Relaxed point defects in Y5Si3 (P63/mcm)

Each is one defect in a periodic cell, named by the atoms that it adds and removes. Nearby atoms may have rearranged, and its site needn't be the most stable one. Unless it was free, the lattice is the bulk crystal's, which may come from another functional.

One interstitial N atom (NSi18Y30), relaxed in r2SCAN with the lattice free:
49
Lattice="8.4357 0 6.4102 -4.2178 7.3055 6.4102 -4.2178 -7.3055 6.4102" pbc="T T T"
Y 1.032 -1.752 4.775
Y -2.029 0.015 4.775
Y 1.032 1.783 4.775
Si -1.653 -2.869 4.866
Si 3.342 0.015 4.866
Si -1.653 2.899 4.866
Y -3.226 -5.593 4.955
Y 6.487 0.015 4.955
Y -3.226 5.623 4.955
N -4.206 -7.29 6.411
Y 0.074 -4.819 6.411
Y 4.168 -2.456 6.411
Y -4.206 -2.349 6.411
Y -4.206 2.379 6.411
Si -2.528 -4.384 7.993
Y -1.018 -1.769 8.036
Y 2.072 0.015 8.036
Si 5.091 0.015 7.993
Y -1.018 1.799 8.036
Si -2.528 4.414 7.993
Si 1.679 -2.872 8.08
Si -3.323 0.015 8.08
Si 1.679 2.903 8.08
Y 0.012 -4.944 9.616
Y -4.283 -2.465 9.616
Y 4.307 -2.465 9.616
Y -4.283 2.495 9.616
Y 4.307 2.495 9.616
Y 0.012 4.975 9.616
Si 2.552 -4.384 11.239
Si -1.655 -2.872 11.152
Y 1.042 -1.769 11.196
Si -5.068 0.015 11.239
Y -2.048 0.015 11.196
Si 3.346 0.015 11.152
Y 1.042 1.799 11.196
Si -1.655 2.903 11.152
Si 2.552 4.414 11.239
Y -0.05 -4.819 12.821
Y -4.144 -2.456 12.821
Y 3.249 -5.593 14.277
Y -6.464 0.015 14.277
Y 3.249 5.623 14.277
Si 1.677 -2.869 14.366
Si -3.318 0.015 14.366
Si 1.677 2.899 14.366
Y -1.009 -1.752 14.457
Y 2.053 0.015 14.457
Y -1.009 1.783 14.457

One interstitial O atom (OSi24Y40), relaxed in r2SCAN with the lattice free:
65
Lattice="-8.4424 0 -6.3857 0.0004 0 -12.7719 0.0008 -14.6257 -25.5437" pbc="T T T"
Si -5.096 -14.614 -39.898
Y -7.407 -12.84 -39.931
Y -6.377 -14.614 -36.692
Si -3.328 -14.614 -36.726
Si -6.774 -11.735 -36.71
Y -4.211 -12.165 -35.122
Y -8.417 -9.755 -35.118
Y -2.046 -14.614 -33.552
Si -5.095 -14.614 -33.518
Si -1.649 -11.735 -33.534
Si -5.877 -10.192 -33.514
Y -7.436 -12.888 -33.438
O -8.433 -14.614 -31.929
Y -4.192 -12.174 -31.93
Y -8.433 -9.718 -31.929
Y -6.445 -14.614 -30.431
Si -3.327 -14.614 -30.346
Y -1.016 -12.84 -30.314
Si -6.764 -11.726 -30.347
Si -2.546 -10.184 -30.319
Y -5.24 -9.087 -30.323
Si -7.536 -7.301 -30.314
Y -4.212 -12.217 -28.736
Si -5.877 -10.184 -27.153
Si -1.659 -11.726 -27.125
Y -3.183 -9.087 -27.15
Y -6.274 -7.301 -27.146
Y -1.978 -14.614 -27.041
Y -4.232 -12.174 -25.543
Y -8.433 -9.755 -25.543
Y -8.433 -4.847 -25.543
Y -0.987 -12.888 -24.034
Si -2.546 -10.192 -23.958
Y -5.237 -9.081 -23.953
Y -5.237 -5.521 -23.953
Si -7.534 -7.301 -23.948
Y -2.156 -7.301 -23.944
Y -0.006 -9.755 -22.354
Y -8.417 -4.847 -22.347
Y -6.268 -7.301 -20.757
Si -0.889 -7.301 -20.752
Y -3.187 -9.081 -20.748
Y -3.187 -5.521 -20.748
Si -5.877 -4.409 -20.742
Y -7.436 -1.714 -20.666
Y -8.433 -4.884 -19.157
Y -4.192 -2.428 -19.158
Y -2.15 -7.301 -17.555
Y -5.241 -5.514 -17.551
Si -6.765 -2.876 -17.575
Si -2.546 -4.417 -17.548
Y -4.212 -2.385 -15.964
Si -0.888 -7.301 -14.387
Y -3.183 -5.514 -14.378
Si -5.877 -4.417 -14.381
Si -1.659 -2.876 -14.353
Y -7.407 -1.762 -14.387
Y -4.232 -2.428 -12.771
Y -0.987 -1.714 -11.262
Si -2.546 -4.409 -11.186
Si -6.775 -2.867 -11.167
Y -0.007 -4.847 -9.582
Y -4.212 -2.437 -9.578
Si -1.65 -2.867 -7.99
Y -1.017 -1.762 -4.77

One interstitial S atom (SSi24Y40, net moment 1.7 μB), relaxed in r2SCAN with the lattice free:
65
Lattice="-8.4744 0 6.4092 0.0001 0 -12.8183 0.0002 -14.6806 -25.6365" pbc="T T T"
Y -1.031 -12.884 -30.455
Y -0.006 -9.763 -28.851
Y -4.235 -12.203 -28.845
Si -1.675 -11.766 -27.271
Y -7.438 -12.884 -27.235
Y -4.226 -12.234 -25.64
Y -1.055 -12.847 -23.983
Si -6.807 -11.788 -24.03
Si -2.572 -10.217 -24.032
Y -5.269 -9.125 -24.032
Y -4.235 -12.224 -22.436
Y -7.415 -12.847 -20.889
Si -1.663 -11.788 -20.842
Si -5.898 -10.217 -20.84
Y -3.201 -9.125 -20.84
Y -6.3 -7.34 -20.828
Si -0.9 -7.34 -20.824
Y -4.243 -12.234 -19.232
Y -8.472 -9.797 -19.232
Si -6.795 -11.766 -17.601
Si -2.568 -10.224 -17.637
Y -5.264 -9.121 -17.629
Si -7.57 -7.34 -17.643
Y -2.17 -7.34 -17.646
Y -5.264 -5.559 -17.629
Si -2.568 -4.456 -17.637
Y -8.464 -9.763 -16.021
Y -0.006 -4.917 -16.033
Si -1.675 -2.914 -14.453
Si -5.902 -10.224 -14.417
Y -3.206 -9.121 -14.425
Y -6.299 -7.34 -14.408
Si -0.9 -7.34 -14.41
Y -3.206 -5.559 -14.425
Si -5.902 -4.456 -14.417
Y -8.472 -9.786 -12.822
Y -8.472 -4.894 -12.822
Y -4.227 -2.446 -12.822
Si -7.57 -7.34 -11.23
Y -2.17 -7.34 -11.226
Y -5.269 -5.555 -11.214
Si -2.572 -4.463 -11.214
Si -6.807 -2.892 -11.212
Y -1.055 -1.833 -11.164
Y -4.235 -2.456 -9.618
Y -7.415 -1.833 -8.071
Y -3.201 -5.555 -8.022
Si -5.898 -4.463 -8.022
Si -1.663 -2.892 -8.024
Si -5.114 0 -8.044
Y -2.063 0 -8.015
Y -8.472 -4.883 -6.413
Y -4.243 -2.446 -6.414
Si -6.795 -2.914 -4.783
Y -1.031 -1.796 -4.819
Si -3.321 0 -4.794
Y -6.358 0 -4.748
Y -8.464 -4.917 -3.203
Y -4.235 -2.477 -3.209
Y -2.112 0 -1.67
Y -7.439 -1.796 -1.599
Si -5.149 0 -1.624
Y -6.407 0 1.597
Si -3.356 0 1.626
S -8.472 0 6.405

One interstitial B atom (BSi24Y40, net moment 1.8 μB), relaxed in r2SCAN with the lattice free:
65
Lattice="-8.464 0 -6.4177 0.0028 0 -12.8392 0.0056 -14.6664 -25.6783" pbc="T T T"
Y -7.431 -12.889 -40.247
Si -6.795 -11.777 -36.929
Y -4.272 -12.182 -35.329
Y -8.455 -9.783 -35.328
Y -7.422 -12.872 -33.728
Si -1.678 -11.742 -33.75
Si -5.894 -10.217 -33.702
Y -4.223 -12.263 -32.119
Si -7.557 -7.333 -30.559
Y -1.024 -12.872 -30.511
Si -6.769 -11.742 -30.489
Si -2.553 -10.217 -30.537
Y -5.246 -9.112 -30.524
Y -4.175 -12.182 -28.91
Y -8.457 -9.704 -28.908
Si -1.652 -11.777 -27.309
Si -5.879 -10.207 -27.298
Y -3.187 -9.119 -27.296
Y -6.276 -7.333 -27.281
Y -4.225 -12.254 -25.7
Y -8.452 -9.806 -25.706
Y 0.002 -9.806 -25.693
Y -8.452 -4.859 -25.706
Si -2.57 -10.207 -24.101
Y -5.262 -9.119 -24.103
Si -7.565 -7.333 -24.104
Y -2.173 -7.333 -24.118
Y -5.262 -5.547 -24.103
Y -1.016 -12.889 -23.991
Y -8.458 -4.883 -22.489
Y -3.203 -9.112 -20.875
Y -6.296 -7.333 -20.881
Y -3.203 -5.553 -20.875
Si -5.897 -4.448 -20.863
Y -7.425 -1.794 -20.889
Si -0.893 -7.333 -20.841
Y -4.226 -2.403 -19.28
Y -2.156 -7.333 -17.679
Y -5.249 -5.553 -17.685
Si -2.556 -4.448 -17.697
Si -6.772 -2.924 -17.65
Y -6.411 0 -17.567
Y -8.46 -4.962 -16.069
Y -4.178 -2.484 -16.07
B -8.46 0 -16.069
Y -7.436 -1.777 -14.569
Si -0.888 -7.333 -14.456
Y -3.19 -5.547 -14.457
Si -5.882 -4.459 -14.459
Si -1.655 -2.889 -14.47
Si -5.089 0 -14.508
Y -0.001 -4.859 -12.854
Y -4.228 -2.412 -12.86
Si -2.573 -4.459 -11.262
Si -6.801 -2.889 -11.251
Y -1.019 -1.777 -11.152
Y -6.406 0 -11.232
Si -3.366 0 -11.212
Y -4.278 -2.484 -9.65
Y -2.044 0 -8.153
Si -1.684 -2.924 -8.071
Si -5.147 0 -8.085
Y -1.03 -1.794 -4.832
Si -3.311 0 -4.796
Y -2.052 0 -1.65

One interstitial F atom (FSi24Y40, net moment 2.3 μB), relaxed in r2SCAN with the lattice free:
65
Lattice="-8.4563 0 -6.3801 0.0001 0 -12.7604 0.0003 -14.646 -25.5208" pbc="T T T"
Y -7.434 -12.882 -39.859
Si -6.804 -11.786 -36.665
Y -4.239 -12.22 -35.073
Y -7.437 -12.886 -33.476
Si -1.674 -11.786 -33.481
Si -5.901 -10.225 -33.464
Y -4.238 -12.237 -31.883
Y -1.044 -12.882 -30.286
Si -6.802 -11.784 -30.29
Si -2.583 -10.215 -30.29
Y -5.28 -9.149 -30.306
Si -7.553 -7.346 -30.29
Y -4.239 -12.215 -28.693
Y -0.016 -9.782 -28.693
F -4.239 -7.346 -28.693
Si -1.677 -11.784 -27.096
Si -5.896 -10.215 -27.095
Y -3.199 -9.149 -27.079
Y -6.322 -7.346 -27.079
Y -4.24 -12.237 -25.503
Y -0.011 -9.793 -25.503
Y -1.041 -12.886 -23.909
Si -2.577 -10.225 -23.922
Y -5.27 -9.133 -23.914
Si -7.566 -7.346 -23.926
Y -2.171 -7.346 -23.914
Y -5.27 -5.559 -23.914
Y -0.006 -9.782 -22.312
Y -3.209 -9.133 -20.711
Y -6.307 -7.346 -20.711
Si -0.912 -7.346 -20.699
Y -3.209 -5.559 -20.711
Si -5.901 -4.467 -20.703
Y -7.437 -1.806 -20.716
Y -0.011 -9.794 -19.122
Y -0.011 -4.898 -19.122
Y -4.238 -2.455 -19.122
Y -2.156 -7.346 -17.546
Y -5.28 -5.543 -17.546
Si -2.583 -4.477 -17.53
Si -6.802 -2.908 -17.529
Y -6.403 -0.023 -17.522
Y -0.016 -4.91 -15.932
Y -4.239 -2.477 -15.932
Si -0.926 -7.346 -14.335
Y -3.199 -5.543 -14.319
Si -5.896 -4.477 -14.335
Si -1.677 -2.908 -14.335
Y -7.434 -1.809 -14.339
Si -5.14 -0.023 -14.348
Y -2.075 -0.023 -14.342
Y -0.011 -4.899 -12.742
Y -4.24 -2.455 -12.742
Si -2.578 -4.467 -11.161
Si -6.805 -2.906 -11.144
Y -1.041 -1.806 -11.149
Y -6.407 -0.023 -11.143
Si -3.338 -0.023 -11.14
Y -0.006 -4.91 -9.552
Y -4.239 -2.471 -9.552
Si -1.674 -2.906 -7.96
Si -5.141 -0.023 -7.964
Y -2.072 -0.023 -7.961
Y -1.045 -1.809 -4.766
Si -3.338 -0.023 -4.756
